Relaxed structures from a DFT study of the reaction O-H* + Sn(OMe)4 → O-Sn(OMe)3* + MeOH (first ligand exchange) on hydroxylated wurtzite ZnO(0001), with 5.6 bridging OH per nm²

They can include metastable forms and reference structures, such as a clean host or a free molecule. Learned potentials proposed many of the starting structures, and made any amorphous part.

A slab (C3H20O57SnZn48), relaxed in r2SCAN+rVV10 with the first 54 atoms held:
129
Lattice="11.174 0 0 -5.587 9.677 0 0 0 30" pbc="T T F"
H 0.863 1.576 6
H 6.45 1.576 6
H 0.863 4.802 6
H 6.45 4.802 6
H 0.863 8.027 6
H 6.45 8.027 6
O 0.86 1.577 6.964
O 6.447 1.577 6.964
O 3.672 3.197 6.997
O 9.259 3.197 6.997
O 0.86 4.803 6.964
O 6.447 4.803 6.964
O -1.915 6.423 6.997
O 3.672 6.423 6.997
O 0.86 8.028 6.964
O 6.447 8.029 6.964
O -1.915 9.648 6.997
O 3.672 9.648 6.997
Zn 4.475 1.585 7.592
Zn 10.062 1.585 7.592
Zn 1.898 3.19 7.626
Zn 7.486 3.19 7.626
Zn -1.112 4.81 7.592
Zn 4.475 4.81 7.592
Zn -3.688 6.416 7.626
Zn 1.898 6.416 7.626
Zn -1.112 8.036 7.592
Zn 4.475 8.036 7.592
Zn -3.688 9.642 7.626
Zn 1.898 9.642 7.626
O 4.606 1.587 9.586
O 10.193 1.587 9.586
O 1.752 3.179 9.559
O 7.339 3.179 9.559
O -0.981 4.812 9.586
O 4.606 4.812 9.586
O 1.752 6.405 9.559
O 7.339 6.405 9.559
O -0.981 8.038 9.586
O 4.606 8.038 9.586
O -3.836 9.63 9.559
O 1.752 9.63 9.559
Zn 3.638 3.2 10.166
Zn 9.225 3.2 10.166
Zn -1.949 6.425 10.166
Zn 3.638 6.425 10.166
Zn -1.949 9.651 10.166
Zn 3.638 9.651 10.166
Zn 0.864 1.565 10.272
Zn 6.451 1.565 10.272
Zn 0.864 4.791 10.272
Zn 6.451 4.79 10.272
Zn 0.864 8.016 10.272
Zn 6.451 8.016 10.272
O 3.592 3.164 12.142
O 9.185 3.192 12.109
O -1.988 6.446 12.133
O 3.581 6.402 12.131
O -1.998 9.617 12.144
O 3.586 9.644 12.126
O 0.887 1.589 12.221
O 6.456 1.6 12.242
O 0.907 4.785 12.217
O 6.463 4.828 12.216
O 6.445 8.026 12.216
O 0.891 8.024 12.253
Zn -1.014 4.815 12.638
Zn 4.538 1.552 12.724
Zn 10.152 1.581 12.679
Zn 4.552 4.789 12.691
Zn 4.541 8.019 12.698
Zn -1.018 8.031 12.775
Zn 7.388 3.234 12.895
Zn 7.371 6.434 12.939
Zn -3.831 9.637 12.922
Zn 1.786 9.661 12.92
Zn 1.785 3.184 12.988
Zn 1.783 6.385 12.954
O -1.023 4.797 14.54
O 10.11 1.579 14.599
O 4.536 4.749 14.619
O 4.466 8.004 14.623
O 4.546 1.47 14.683
O -0.97 8.037 14.734
O 7.376 0.07 14.948
O 7.432 3.303 14.891
O 7.385 6.451 14.918
O -3.879 9.626 14.896
O 1.818 3.166 14.987
O 1.788 6.349 14.978
Zn 3.726 3.135 15.348
Zn -1.84 3.215 15.297
Zn -1.892 6.356 15.328
Zn 3.707 6.36 15.338
Zn -1.991 9.584 15.335
Zn 3.728 9.651 15.321
Zn 6.356 1.734 15.374
Zn 0.867 8.028 15.45
Zn 0.671 1.569 15.572
Zn 0.621 4.793 15.639
Zn 6.281 4.857 15.565
Zn 6.236 8.012 15.589
O 5.362 3.114 16.663
O -0.311 3.162 16.677
O 5.279 6.387 16.671
O 5.286 9.625 16.704
O -0.646 6.088 16.859
O 0.777 8.396 17.431
O -1.889 9.334 17.36
H 5.271 3.013 17.615
H -0.469 3.333 17.61
H 5.241 6.407 17.631
H 7.911 0.053 17.715
H -2.805 9.278 17.666
H 5.148 9.618 17.656
H 6.284 0.782 17.758
H 7.922 5.106 17.767
C 1.286 9.571 18.034
Sn -1.024 7.573 18.064
O -2.986 7.093 18.351
C -3.291 5.758 18.657
H 6.869 5.697 19.072
H 1.264 9.474 19.122
H -2.612 5.32 19.403
O -0.432 7.709 19.94
H -2.364 7.616 20.755
C -1.312 7.471 21.022
H -1.194 6.449 21.402
H -1.064 8.164 21.832

A slab (C3H20O57SnZn48), relaxed in r2SCAN+rVV10 with the first 54 atoms held:
129
Lattice="11.174 0 0 -5.587 9.677 0 0 0 30" pbc="T T F"
H 0.863 1.576 6
H 6.45 1.576 6
H 0.863 4.802 6
H 6.45 4.801 6
H 0.863 8.027 6
H 6.45 8.027 6
O 0.86 1.577 6.964
O 6.447 1.577 6.964
O 3.672 3.197 6.997
O 9.259 3.197 6.997
O 0.86 4.803 6.964
O 6.447 4.803 6.964
O -1.915 6.423 6.997
O 3.672 6.423 6.997
O 0.86 8.028 6.964
O 6.447 8.029 6.964
O -1.915 9.648 6.997
O 3.672 9.649 6.997
Zn 4.475 1.585 7.592
Zn 10.062 1.585 7.592
Zn 1.898 3.19 7.625
Zn 7.486 3.19 7.625
Zn -1.112 4.81 7.592
Zn 4.475 4.81 7.592
Zn -3.689 6.416 7.625
Zn 1.899 6.416 7.625
Zn -1.112 8.036 7.592
Zn 4.475 8.036 7.592
Zn -3.689 9.642 7.625
Zn 1.898 9.642 7.625
O 4.606 1.587 9.586
O 10.193 1.587 9.586
O 1.751 3.179 9.559
O 7.339 3.179 9.559
O -0.981 4.812 9.586
O 4.606 4.812 9.586
O 1.752 6.405 9.559
O 7.339 6.405 9.559
O -0.981 8.038 9.586
O 4.606 8.038 9.586
O -3.836 9.63 9.559
O 1.751 9.63 9.559
Zn 3.638 3.2 10.166
Zn 9.225 3.2 10.166
Zn -1.949 6.425 10.166
Zn 3.638 6.425 10.166
Zn -1.949 9.651 10.166
Zn 3.638 9.651 10.166
Zn 0.864 1.565 10.272
Zn 6.451 1.565 10.272
Zn 0.864 4.791 10.272
Zn 6.451 4.79 10.272
Zn 0.864 8.016 10.272
Zn 6.451 8.016 10.272
O 3.61 3.168 12.115
O 9.191 3.225 12.142
O -1.974 6.45 12.132
O 3.597 6.393 12.139
O -2.003 9.601 12.115
O 3.584 9.655 12.139
O 0.867 1.564 12.214
O 6.492 1.604 12.228
O 0.885 4.769 12.24
O 6.462 4.809 12.224
O 6.422 8.04 12.206
O 0.898 8.028 12.26
Zn 4.559 1.538 12.665
Zn 10.14 1.594 12.705
Zn -1.029 4.841 12.724
Zn 4.555 4.774 12.718
Zn 4.53 8.03 12.718
Zn -1.019 8.047 12.79
Zn 1.816 3.138 12.915
Zn 7.385 3.221 12.941
Zn 1.791 6.384 12.921
Zn 7.368 6.449 12.869
Zn -3.809 9.629 12.924
Zn 1.783 9.671 12.948
O 4.566 1.421 14.558
O 10.091 1.636 14.637
O 4.532 4.687 14.656
O -1.027 4.926 14.672
O -0.965 8.04 14.738
O 4.424 8.01 14.652
O 7.334 6.504 14.826
O 1.87 3.062 14.902
O -3.861 9.608 14.876
O 7.365 0.059 14.991
O 7.408 3.31 14.968
O 1.8 6.293 14.954
Zn 3.734 6.327 15.341
Zn 9.293 0.007 15.358
Zn 3.775 3.025 15.388
Zn -1.84 3.277 15.351
Zn 0.781 4.638 15.392
Zn 6.321 4.915 15.445
Zn -1.969 6.491 15.373
Zn 0.856 8.013 15.402
Zn -1.974 9.623 15.447
Zn 6.292 1.693 15.479
Zn 0.69 1.527 15.56
Zn 6.224 8.051 15.552
O -0.213 3.296 16.662
O 5.357 6.333 16.663
O 5.278 9.656 16.687
O 5.174 2.727 16.81
O 4.009 0.175 17.293
H 4.806 1.997 17.348
O -1.767 6.719 17.316
O 0.776 7.806 17.368
H -0.289 3.439 17.61
H 5.273 6.221 17.615
H 2.836 7.856 17.608
H 5.208 9.67 17.646
H 2.07 6.28 17.932
H -2.455 6.4 17.913
C 1.947 7.367 18.034
H 7.078 0.429 18.414
Sn -0.978 8.375 18.38
H 1.902 7.619 19.097
C 6.617 0.584 19.405
H 6.092 1.547 19.369
O -2.181 7.544 19.732
O 0.176 9.209 19.787
H 7.427 0.666 20.138
C -2.269 8.047 21.054
H -2.494 9.12 21.078
H -3.08 7.515 21.559
H -1.343 7.89 21.615
